Relaxed structures from a DFT study of Mg on Al's site at the intrinsic stacking fault on (111) in AlSb (F-43m)

They can include metastable forms, forms that only their symmetry keeps from distorting, and reference structures, such as a clean host or a free molecule. Many lattices were held, and may come from another functional. Learned potentials proposed many of the starting structures, and made any amorphous part.

A periodic cell with the fault and a point defect at one site (95 Al, 1 Mg and 96 Sb atoms, charge -1), relaxed in r2SCAN:
192
Lattice="13.1117 -7.5701 0 0 15.1401 0 0 0 28.5801" pbc="T T T"
Sb 6.554 -3.784 2.657
Sb 10.928 -3.786 2.664
Sb 0 0.001 2.661
Sb 4.37 0.001 2.661
Sb 8.74 0.002 2.657
Sb 2.185 3.785 2.661
Sb 6.554 3.784 2.664
Sb 10.928 3.786 2.657
Sb 0 7.569 2.657
Sb 4.371 7.569 2.657
Sb 8.742 7.572 2.657
Sb 2.185 11.358 2.664
Al 8.739 -5.044 3.551
Al 2.185 -1.258 3.561
Al 6.556 -1.261 3.555
Al 10.924 -1.26 3.551
Al 0.002 2.523 3.561
Al 4.368 2.523 3.561
Al 8.743 2.525 3.551
Al 2.185 6.309 3.555
Al 6.558 6.31 3.551
Al 10.926 6.309 3.555
Al 0 10.092 3.551
Al 4.37 10.092 3.551
Sb 8.738 -5.043 6.222
Sb 2.185 -1.256 6.234
Sb 6.555 -1.26 6.227
Sb 10.922 -1.26 6.222
Sb 0.004 2.522 6.234
Sb 4.367 2.522 6.234
Sb 8.745 2.527 6.223
Sb 2.185 6.308 6.227
Sb 6.56 6.31 6.223
Sb 10.928 6.31 6.228
Sb 0.001 10.09 6.222
Sb 4.37 10.09 6.222
Al 10.922 -6.303 7.118
Al 8.739 -2.521 7.124
Al 13.106 -2.521 7.118
Al 6.561 1.267 7.118
Al 10.927 1.262 7.12
Al 4.377 5.049 7.118
Al 8.743 5.048 7.124
Al 2.186 8.83 7.124
Al 6.556 8.833 7.119
Al 0.001 12.612 7.118
Al 4.369 12.612 7.118
Al 2.185 1.263 7.156
Sb 10.921 -6.305 9.784
Sb 8.742 -2.524 9.797
Sb 13.106 -2.52 9.784
Sb 2.186 1.262 9.825
Sb 6.562 1.265 9.784
Sb 10.926 1.262 9.79
Sb 8.741 5.047 9.797
Sb 4.377 5.051 9.784
Sb 2.185 8.833 9.797
Sb 6.556 8.832 9.79
Sb 0 12.61 9.784
Sb 4.371 12.61 9.784
Al 10.929 -3.786 10.698
Al 4.393 -0.012 10.699
Al 8.743 0.002 10.694
Al 13.11 0 10.694
Al 2.186 3.811 10.699
Al 6.554 3.784 10.699
Al 10.928 3.783 10.694
Al 4.373 7.571 10.694
Al 8.74 7.572 10.694
Al 13.09 7.557 10.7
Al 2.186 11.358 10.698
Al 6.555 11.353 10.694
Sb 4.443 -0.042 13.348
Sb 2.185 3.868 13.347
Sb 13.041 7.529 13.349
Sb 10.943 -3.795 13.384
Sb 8.768 -0.008 13.379
Sb 13.105 0.026 13.379
Sb 6.538 3.775 13.385
Sb 10.906 3.766 13.379
Sb 4.377 7.596 13.378
Sb 8.715 7.562 13.379
Sb 6.576 11.335 13.379
Sb 2.185 11.374 13.385
Al 4.403 -2.521 14.258
Al 8.755 -2.532 14.267
Al 6.57 1.231 14.258
Mg 2.188 1.262 14.273
Al 10.926 1.261 14.28
Al 8.727 5.038 14.267
Al 0.019 5.072 14.258
Al 4.351 5.073 14.258
Al 13.079 5.05 14.257
Al 2.185 8.847 14.267
Al 6.556 8.83 14.28
Al 10.913 8.801 14.258
Sb 4.373 -2.513 16.956
Sb 8.743 -2.525 16.96
Sb 2.185 1.261 17.046
Sb 6.547 1.254 16.956
Sb 10.926 1.262 16.97
Sb 0.011 5.043 16.956
Sb 4.36 5.043 16.956
Sb 8.739 5.045 16.96
Sb 13.11 5.057 16.956
Sb 2.185 8.833 16.96
Sb 6.556 8.83 16.97
Sb 10.936 8.824 16.956
Al 10.934 -3.789 17.841
Al 6.549 3.78 17.841
Al 2.186 11.362 17.841
Al 6.551 -3.78 17.851
Al 0.015 0.007 17.884
Al 4.356 0.008 17.884
Al 8.733 0.001 17.851
Al 2.186 3.768 17.883
Al 10.932 3.791 17.851
Al 0.002 7.562 17.851
Al 4.368 7.562 17.851
Al 8.75 7.571 17.851
Sb 6.56 -3.786 20.533
Sb 10.931 -3.788 20.525
Sb 8.742 -0.005 20.533
Sb 6.551 3.782 20.525
Sb 10.922 3.785 20.533
Sb 0.002 7.573 20.533
Sb 4.368 7.572 20.533
Sb 8.74 7.565 20.533
Sb 2.185 11.359 20.525
Sb 4.386 -0.01 20.558
Sb 2.185 3.803 20.558
Sb 13.097 7.56 20.559
Al 8.746 -5.05 21.418
Al 2.186 -1.26 21.427
Al 6.565 -1.268 21.441
Al 10.93 -1.265 21.418
Al 0.003 2.522 21.427
Al 4.368 2.521 21.427
Al 8.737 2.521 21.418
Al 2.185 6.319 21.441
Al 6.552 6.305 21.418
Al 10.918 6.303 21.441
Al 0 10.098 21.418
Al 4.37 10.097 21.418
Sb 8.743 -5.048 24.099
Sb 13.11 -5.046 24.106
Sb 6.563 -1.266 24.116
Sb 10.928 -1.263 24.099
Sb 4.372 2.524 24.106
Sb 8.739 2.522 24.1
Sb 2.185 6.317 24.116
Sb 6.554 6.307 24.1
Sb 10.919 6.304 24.117
Sb 0 10.095 24.1
Sb 4.371 10.095 24.099
Sb 2.185 13.876 24.106
Al 10.926 -6.309 24.997
Al 4.371 -2.524 24.997
Al 8.748 -2.528 25
Al 2.185 1.261 24.995
Al 6.556 1.261 24.997
Al 10.926 1.261 24.99
Al 0 5.047 24.997
Al 4.37 5.047 24.997
Al 8.734 5.042 25
Al 2.185 8.839 25
Al 6.556 8.831 24.99
Al 0 12.617 24.997
Sb 10.926 -6.308 27.673
Sb 4.371 -2.523 27.673
Sb 8.745 -2.525 27.676
Sb 2.185 1.262 27.672
Sb 6.556 1.262 27.674
Sb 10.926 1.262 27.668
Sb 0 5.047 27.673
Sb 4.371 5.047 27.674
Sb 8.737 5.045 27.676
Sb 2.185 8.836 27.676
Sb 6.556 8.832 27.668
Sb 0 12.617 27.674
Al 6.556 -3.785 28.563
Al 10.929 -3.786 28.57
Al 0 0.001 28.566
Al 4.37 0 28.566
Al 8.742 0 28.563
Al 2.185 3.785 28.566
Al 6.553 3.784 28.57
Al 10.926 3.785 28.563
Al 0 7.571 28.563
Al 4.371 7.571 28.563
Al 8.741 7.57 28.563
Al 2.185 11.359 28.57

A periodic cell with the fault and a point defect at one site (95 Al, 1 Mg and 96 Sb atoms, charge -1), relaxed in r2SCAN:
192
Lattice="13.1117 -7.5701 0 0 15.1401 0 0 0 28.5801" pbc="T T T"
Sb 6.545 -3.778 2.651
Sb 10.928 -3.788 2.659
Sb 0.001 0 2.666
Sb 4.368 0.001 2.659
Sb 8.742 0 2.664
Sb 2.186 3.782 2.659
Sb 6.569 3.792 2.65
Sb 10.93 3.788 2.659
Sb 0.001 7.557 2.65
Sb 4.372 7.57 2.663
Sb 8.745 7.571 2.66
Sb 2.184 11.358 2.659
Al 8.73 -5.039 3.538
Al 4.384 2.531 3.537
Al 0.001 10.079 3.537
Al 2.186 -1.261 3.569
Al 6.553 -1.258 3.557
Al 10.927 -1.267 3.557
Al 0.001 2.523 3.569
Al 8.747 2.525 3.557
Al 2.188 6.304 3.557
Al 6.561 6.312 3.557
Al 10.929 6.309 3.569
Al 4.367 10.095 3.557
Sb 8.726 -5.038 6.201
Sb 2.176 -1.256 6.238
Sb 6.549 -1.258 6.23
Sb 10.927 -1.271 6.23
Sb 0 2.513 6.239
Sb 4.387 2.532 6.201
Sb 8.749 2.527 6.23
Sb 2.186 6.3 6.229
Sb 6.564 6.312 6.23
Sb 10.936 6.313 6.239
Sb 0 10.076 6.201
Sb 4.364 10.098 6.23
Al 10.898 -6.292 7.126
Al 4.361 -2.517 7.129
Al 8.733 -2.523 7.118
Al 2.215 1.279 7.126
Al 6.561 1.269 7.118
Al 10.931 1.254 7.118
Al 0.001 5.036 7.129
Al 4.38 5.047 7.118
Al 8.752 5.052 7.129
Al 2.182 8.824 7.118
Al 6.552 8.839 7.118
Al 0 12.583 7.127
Sb 10.863 -6.272 9.766
Sb 4.353 -2.514 9.803
Sb 8.721 -2.509 9.793
Sb 10.923 1.236 9.793
Sb 2.25 1.299 9.765
Sb 6.579 1.271 9.793
Sb 0 5.027 9.803
Sb 4.391 5.062 9.793
Sb 8.758 5.056 9.803
Sb 2.188 8.807 9.793
Sb 6.533 8.841 9.793
Sb -0.001 12.542 9.766
Al 6.54 -3.777 10.683
Al 10.895 -3.79 10.671
Mg 0.001 0 10.694
Al 4.382 0.03 10.671
Al 8.742 -0.001 10.684
Al 2.217 3.78 10.671
Al 6.571 3.793 10.684
Al 10.946 3.759 10.672
Al 0 7.552 10.683
Al 4.37 7.57 10.684
Al 8.729 7.6 10.671
Al 2.165 11.33 10.671
Sb 6.553 -3.784 13.376
Sb 10.924 -3.798 13.37
Sb 4.361 0.007 13.37
Sb 8.74 -0.001 13.375
Sb 2.187 3.773 13.37
Sb 6.557 3.785 13.376
Sb 10.937 3.788 13.371
Sb -0.001 7.567 13.376
Sb 4.369 7.57 13.375
Sb 8.749 7.576 13.371
Sb 2.173 11.359 13.37
Sb 13.11 -7.57 13.461
Al 10.939 -6.317 14.305
Al 4.362 -2.52 14.262
Al 8.746 -2.529 14.268
Al 2.17 1.253 14.305
Al 6.549 1.257 14.268
Al 10.925 1.268 14.268
Al -0.001 5.038 14.262
Al 4.364 5.042 14.268
Al 8.747 5.05 14.263
Al 2.184 8.839 14.268
Al 6.561 8.827 14.269
Al -0.001 12.632 14.305
Sb 10.913 -6.301 16.991
Sb 4.366 -2.521 16.959
Sb 8.739 -2.523 16.962
Sb 2.198 1.269 16.991
Sb 6.557 1.262 16.962
Sb 10.926 1.259 16.962
Sb 0 5.042 16.959
Sb 4.372 5.047 16.962
Sb 8.745 5.049 16.959
Sb 2.185 8.83 16.962
Sb 6.554 8.833 16.962
Sb -0.001 12.602 16.991
Al 6.552 -3.783 17.853
Al 10.924 -3.779 17.866
Al 0 0 17.852
Al 4.377 -0.001 17.866
Al 8.741 0 17.854
Al 2.188 3.791 17.866
Al 6.559 3.787 17.853
Al 10.923 3.779 17.867
Al 0 7.565 17.853
Al 4.37 7.57 17.854
Al 8.735 7.569 17.867
Al 2.189 11.35 17.866
Sb 6.557 -3.786 20.533
Sb 10.927 -3.78 20.543
Sb 0 0 20.532
Sb 4.375 -0.003 20.543
Sb 8.741 0 20.533
Sb 2.185 3.79 20.543
Sb 6.555 3.784 20.533
Sb 10.922 3.783 20.543
Sb 0 7.571 20.533
Sb 4.371 7.57 20.533
Sb 8.737 7.567 20.543
Sb 2.19 11.353 20.543
Al 8.742 -5.047 21.427
Al 2.184 -1.261 21.427
Al 6.56 -1.264 21.43
Al 10.927 -1.258 21.43
Al 0 2.522 21.427
Al 4.371 2.523 21.427
Al 8.738 2.521 21.43
Al 2.185 6.312 21.43
Al 6.552 6.306 21.43
Al 10.928 6.309 21.427
Al 0 10.093 21.427
Al 4.375 10.091 21.43
Sb 8.742 -5.047 24.105
Sb 2.185 -1.261 24.103
Sb 6.559 -1.263 24.106
Sb 10.927 -1.259 24.106
Sb 0.001 2.522 24.103
Sb 4.371 2.523 24.105
Sb 8.74 2.522 24.106
Sb 2.186 6.311 24.106
Sb 6.555 6.307 24.107
Sb 10.928 6.309 24.103
Sb 0.001 10.093 24.105
Sb 4.374 10.092 24.106
Al 10.928 -6.308 24.998
Al 4.371 -2.523 24.993
Al 8.744 -2.523 25
Al 2.186 1.262 24.998
Al 6.556 1.261 25
Al 10.927 1.263 25
Al 0.001 5.046 24.993
Al 4.37 5.047 25
Al 8.743 5.047 24.994
Al 2.187 8.833 25
Al 6.558 8.831 25
Al 0.001 12.617 24.998
Sb 10.928 -6.309 27.673
Sb 4.368 -2.521 27.666
Sb 8.743 -2.523 27.674
Sb 2.186 1.261 27.673
Sb 6.557 1.262 27.674
Sb 10.927 1.262 27.674
Sb 0.001 5.043 27.666
Sb 4.372 5.047 27.674
Sb 8.746 5.049 27.667
Sb 2.187 8.832 27.674
Sb 6.557 8.832 27.675
Sb 0.001 12.618 27.673
Al 6.552 -3.782 28.561
Al 10.929 -3.785 28.567
Al 0.001 0 28.572
Al 4.371 0 28.567
Al 8.742 0 28.57
Al 2.186 3.785 28.567
Al 6.562 3.788 28.561
Al 10.928 3.786 28.568
Al 0.001 7.564 28.56
Al 4.372 7.57 28.57
Al 8.744 7.57 28.568
Al 2.187 11.357 28.567

A periodic cell with the fault and a point defect at one site (95 Al, 1 Mg and 96 Sb atoms, charge -1), relaxed in r2SCAN:
192
Lattice="13.1117 -7.5701 0 0 15.1401 0 0 0 28.5801" pbc="T T T"
Sb 6.56 -3.787 2.664
Sb 10.927 -3.785 2.661
Sb 0 0 2.658
Sb 4.371 0 2.661
Sb 8.742 0 2.654
Sb 2.186 3.785 2.661
Sb 6.552 3.783 2.664
Sb 10.927 3.785 2.661
Sb 0.001 7.575 2.663
Sb 4.371 7.57 2.654
Sb 8.742 7.57 2.661
Sb 2.186 11.355 2.661
Al 8.745 -5.048 3.558
Al 2.185 -1.261 3.554
Al 6.558 -1.261 3.551
Al 10.927 -1.261 3.55
Al 0.001 2.523 3.554
Al 4.368 2.522 3.558
Al 8.741 2.522 3.55
Al 2.187 6.309 3.55
Al 6.555 6.309 3.55
Al 10.928 6.309 3.554
Al 0.001 10.097 3.558
Al 4.372 10.093 3.55
Sb 8.743 -5.048 6.233
Sb 2.184 -1.261 6.229
Sb 6.556 -1.261 6.225
Sb 10.925 -1.262 6.224
Sb 0 2.522 6.229
Sb 4.368 2.522 6.232
Sb 8.742 2.522 6.224
Sb 2.186 6.308 6.224
Sb 6.556 6.31 6.224
Sb 10.927 6.309 6.229
Sb 0 10.096 6.232
Sb 4.37 10.093 6.225
Al 10.929 -6.31 7.131
Al 4.371 -2.524 7.118
Al 8.74 -2.523 7.121
Al 2.183 1.26 7.131
Al 6.557 1.263 7.121
Al 10.927 1.26 7.12
Al 0 5.048 7.117
Al 4.372 5.047 7.12
Al 8.74 5.046 7.118
Al 2.185 8.83 7.121
Al 6.555 8.833 7.121
Al 0 12.619 7.131
Sb 10.93 -6.311 9.802
Sb 4.372 -2.525 9.788
Sb 8.738 -2.523 9.792
Sb 2.181 1.26 9.802
Sb 6.558 1.263 9.792
Sb 10.926 1.258 9.791
Sb -0.001 5.048 9.788
Sb 4.373 5.048 9.791
Sb 8.739 5.045 9.788
Sb 2.185 8.829 9.792
Sb 6.553 8.833 9.792
Sb 0 12.62 9.802
Al 6.555 -3.785 10.698
Al 10.925 -3.781 10.69
Al 0 0 10.728
Al 4.374 -0.002 10.69
Al 8.741 0 10.695
Al 2.186 3.79 10.69
Al 6.556 3.785 10.698
Al 10.923 3.782 10.69
Al 0 7.569 10.698
Al 4.371 7.57 10.695
Al 8.737 7.568 10.69
Al 2.188 11.352 10.69
Sb 6.555 -3.786 13.382
Sb 10.925 -3.778 13.369
Sb 0 0 13.409
Sb 4.376 -0.004 13.368
Sb 8.74 -0.001 13.377
Sb 2.185 3.792 13.368
Sb 6.555 3.784 13.382
Sb 10.92 3.781 13.368
Sb -0.001 7.57 13.382
Sb 4.37 7.57 13.377
Sb 8.734 7.566 13.369
Sb 2.19 11.351 13.369
Al 10.903 -6.296 14.287
Al 4.368 -2.523 14.285
Al 8.741 -2.522 14.283
Al 2.207 1.274 14.287
Al 6.556 1.259 14.283
Al 10.923 1.261 14.283
Al -0.001 5.045 14.285
Al 4.368 5.048 14.283
Al 8.742 5.047 14.285
Al 2.187 8.831 14.283
Al 6.554 8.829 14.283
Al -0.001 12.591 14.286
Sb 10.855 -6.267 16.936
Sb 2.258 1.304 16.936
Sb 0 12.534 16.936
Sb 4.356 -2.515 16.97
Sb 8.723 -2.506 16.968
Sb 10.92 1.237 16.968
Sb 6.581 1.267 16.968
Sb 0 5.03 16.97
Sb 4.389 5.065 16.968
Sb 8.755 5.054 16.97
Sb 2.193 8.807 16.968
Sb 6.533 8.838 16.968
Al 10.898 -3.788 17.84
Mg 0.001 0 17.845
Al 4.383 0.026 17.84
Al 2.215 3.783 17.84
Al 10.943 3.761 17.84
Al 8.73 7.596 17.84
Al 2.169 11.331 17.84
Al 6.543 -3.778 17.851
Al 8.742 0 17.862
Al 6.569 3.792 17.85
Al 0.001 7.555 17.85
Al 4.372 7.57 17.862
Sb 6.557 -3.786 20.531
Sb 10.935 -3.791 20.527
Sb 4.362 -0.004 20.527
Sb 8.741 -0.001 20.54
Sb 2.179 3.78 20.527
Sb 6.557 3.785 20.531
Sb 10.928 3.794 20.527
Sb 0 7.57 20.531
Sb 4.372 7.57 20.54
Sb 8.75 7.565 20.527
Sb 2.185 11.365 20.527
Sb 0.002 0 20.609
Al 8.748 -5.05 21.412
Al 2.171 -1.253 21.448
Al 6.548 -1.259 21.418
Al 10.929 -1.271 21.418
Al 0.001 2.506 21.448
Al 4.366 2.52 21.411
Al 8.749 2.528 21.418
Al 2.184 6.3 21.418
Al 6.565 6.311 21.418
Al 10.943 6.317 21.448
Al 0.001 10.099 21.412
Al 4.364 10.099 21.418
Sb 8.745 -5.049 24.095
Sb 2.202 -1.271 24.125
Sb 6.559 -1.266 24.101
Sb 10.93 -1.259 24.101
Sb 0.001 2.542 24.124
Sb 4.369 2.522 24.095
Sb 8.739 2.523 24.101
Sb 2.185 6.312 24.101
Sb 6.556 6.305 24.101
Sb 10.911 6.299 24.124
Sb 0.001 10.097 24.095
Sb 4.376 10.094 24.101
Al 10.93 -6.31 24.993
Al 4.381 -2.528 25.009
Al 8.746 -2.526 24.987
Al 2.184 1.261 24.993
Al 6.554 1.259 24.987
Al 10.928 1.265 24.987
Al 4.369 5.045 24.987
Al 8.734 5.041 25.009
Al 0.002 5.057 25.008
Al 2.186 8.836 24.987
Al 6.561 8.83 24.987
Al 0.001 12.619 24.993
Sb 10.926 -6.308 27.672
Sb 4.379 -2.528 27.684
Sb 8.744 -2.524 27.668
Sb 2.188 1.263 27.673
Sb 6.555 1.26 27.668
Sb 10.927 1.264 27.668
Sb 4.37 5.046 27.668
Sb 8.735 5.042 27.684
Sb 0.001 5.055 27.684
Sb 2.187 8.834 27.668
Sb 6.559 8.83 27.668
Sb 0.001 12.615 27.673
Al 6.564 -3.789 28.568
Al 10.928 -3.785 28.564
Al 0.001 0 28.561
Al 4.372 0 28.565
Al 8.742 0 28.557
Al 2.186 3.785 28.564
Al 6.55 3.781 28.568
Al 10.927 3.785 28.564
Al 0.001 7.578 28.568
Al 4.372 7.57 28.557
Al 8.743 7.569 28.565
Al 2.187 11.356 28.564

A periodic cell with the fault and a point defect at one site (95 Al, 1 Mg and 96 Sb atoms, charge -1), relaxed in r2SCAN:
192
Lattice="13.1117 -7.5701 0 0 15.1401 0 0 0 28.5801" pbc="T T T"
Al 0.014 0.009 0.006
Al 4.357 0.009 0.006
Al 2.185 3.77 0.006
Sb 6.559 -3.784 2.655
Sb 10.929 -3.786 2.651
Sb 4.387 -0.009 2.682
Sb 8.742 -0.003 2.655
Sb 2.185 3.805 2.681
Sb 6.553 3.784 2.651
Sb 10.923 3.786 2.655
Sb 0.001 7.573 2.655
Sb 4.368 7.573 2.655
Sb 8.74 7.567 2.655
Sb 13.095 7.561 2.682
Sb 2.185 11.359 2.651
Al 8.744 -5.048 3.542
Al 2.185 -1.259 3.549
Al 10.929 -1.263 3.542
Al 0.002 2.523 3.549
Al 4.368 2.523 3.549
Al 8.738 2.522 3.542
Al 6.553 6.307 3.542
Al 0 10.098 3.542
Al 4.37 10.098 3.542
Al 6.566 -1.267 3.564
Al 2.185 6.321 3.564
Al 10.916 6.303 3.565
Sb 8.743 -5.048 6.223
Sb 13.11 -5.046 6.228
Sb 6.564 -1.266 6.24
Sb 10.928 -1.262 6.223
Sb 4.372 2.524 6.228
Sb 8.74 2.522 6.223
Sb 2.185 6.317 6.24
Sb 6.554 6.308 6.223
Sb 10.919 6.304 6.24
Sb 0 10.095 6.223
Sb 4.371 10.095 6.223
Sb 2.185 13.877 6.228
Al 10.926 -6.309 7.12
Al 4.371 -2.523 7.119
Al 8.748 -2.527 7.124
Al 2.186 1.262 7.116
Al 6.556 1.261 7.119
Al 10.927 1.262 7.113
Al 0 5.047 7.119
Al 4.371 5.047 7.119
Al 8.734 5.043 7.124
Al 2.185 8.84 7.123
Al 6.556 8.832 7.113
Al 0 12.617 7.119
Sb 10.927 -6.308 9.795
Sb 4.371 -2.524 9.795
Sb 8.745 -2.526 9.799
Sb 2.186 1.261 9.793
Sb 6.557 1.262 9.795
Sb 10.927 1.261 9.789
Sb 0 5.046 9.795
Sb 4.372 5.046 9.795
Sb 8.739 5.045 9.799
Sb 2.186 8.835 9.798
Sb 6.556 8.831 9.789
Sb 0.001 12.616 9.795
Al 6.556 -3.786 10.692
Al 10.929 -3.786 10.698
Al 0.001 0 10.694
Al 4.371 0 10.693
Al 8.743 0 10.692
Al 2.186 3.784 10.693
Al 6.555 3.784 10.699
Al 10.927 3.784 10.692
Al 0 7.57 10.692
Al 4.372 7.57 10.692
Al 8.741 7.571 10.692
Al 2.186 11.357 10.698
Sb 10.927 -3.786 13.383
Sb 0.002 0 13.379
Sb 4.371 0 13.379
Sb 8.742 0.002 13.377
Sb 13.11 -0.002 13.377
Sb 2.186 3.783 13.379
Sb 6.557 3.784 13.384
Sb 10.929 3.783 13.377
Sb 4.374 7.568 13.377
Sb 8.742 7.572 13.377
Sb 2.186 11.354 13.383
Sb 6.555 11.353 13.377
Al 10.928 -6.31 14.284
Al 4.372 -2.523 14.284
Al 8.738 -2.522 14.277
Al 2.186 1.261 14.287
Al 6.556 1.26 14.284
Al 10.927 1.261 14.285
Al 0.002 5.046 14.284
Al 4.37 5.046 14.284
Al 8.746 5.048 14.277
Al 2.186 8.826 14.277
Al 6.557 8.831 14.285
Al 0 12.617 14.284
Sb 10.93 -6.308 16.967
Sb 4.369 -2.522 16.967
Sb 8.731 -2.518 16.958
Sb 2.187 1.261 16.971
Sb 6.554 1.262 16.967
Sb 10.928 1.261 16.969
Sb 0.002 5.043 16.967
Sb 4.372 5.043 16.967
Sb 8.754 5.053 16.958
Sb 2.187 8.818 16.958
Sb 6.557 8.831 16.97
Sb 0.004 12.618 16.967
Al 10.915 -3.778 17.849
Al 6.57 3.792 17.849
Al 2.187 11.34 17.849
Al 6.553 -3.784 17.867
Al 0.003 0 17.877
Al 4.371 0 17.877
Al 8.739 0.003 17.867
Al 2.187 3.783 17.877
Al 10.933 3.786 17.867
Al 0 7.565 17.867
Al 4.373 7.565 17.867
Al 8.746 7.573 17.867
Sb 6.55 -3.782 20.538
Sb 10.912 -3.776 20.512
Sb 0.009 0.005 20.546
Sb 4.362 0.005 20.546
Sb 8.736 0.004 20.539
Sb 2.186 3.775 20.546
Sb 6.572 3.794 20.511
Sb 10.933 3.788 20.539
Sb 0 7.563 20.539
Sb 4.372 7.563 20.538
Sb 8.748 7.574 20.539
Sb 2.186 11.337 20.512
Al 8.738 -5.04 21.429
Al 13.084 -5.03 21.436
Al 6.547 -1.257 21.435
Al 10.92 -1.262 21.429
Al 4.4 2.54 21.435
Al 8.746 2.529 21.429
Al 2.186 6.298 21.435
Al 6.564 6.308 21.429
Al 10.937 6.314 21.435
Al 0.004 10.087 21.429
Al 4.367 10.087 21.429
Al 2.186 13.845 21.435
Sb 13.048 -5.009 24.076
Sb 6.541 -1.253 24.109
Sb 10.908 -1.246 24.105
Sb 8.764 2.531 24.104
Sb 13.108 2.5 24.104
Sb 4.436 2.56 24.075
Sb 2.185 6.292 24.11
Sb 6.574 6.324 24.105
Sb 10.941 6.316 24.11
Sb 4.375 10.07 24.104
Sb 8.719 10.102 24.105
Sb 2.186 13.805 24.074
Al 10.916 -6.282 24.974
Al 8.727 -2.515 24.987
Al 13.084 -2.527 24.974
Mg 2.187 1.262 24.994
Al 6.567 1.289 24.974
Al 10.927 1.262 24.992
Al 4.399 5.043 24.974
Al 8.755 5.055 24.987
Al 2.186 8.816 24.987
Al 6.556 8.832 24.992
Al 0.018 12.595 24.974
Al 4.352 12.595 24.974
Sb 10.935 -6.312 27.662
Sb 4.369 -2.513 27.662
Sb 8.741 -2.523 27.668
Sb 6.547 1.258 27.662
Sb 10.926 1.262 27.672
Sb 0.007 5.041 27.662
Sb 4.363 5.041 27.662
Sb 8.741 5.047 27.668
Sb 2.185 8.833 27.668
Sb 6.556 8.832 27.672
Sb 0.001 12.627 27.662
Sb 2.185 1.262 27.755
Al 10.932 -3.788 28.548
Al 6.55 3.782 28.547
Al 2.185 11.362 28.548
Al 6.548 -3.779 28.552
Al 8.733 0.004 28.552
Al 10.934 3.791 28.552
Al 0.001 7.562 28.552
Al 4.369 7.562 28.552
Al 8.749 7.574 28.552
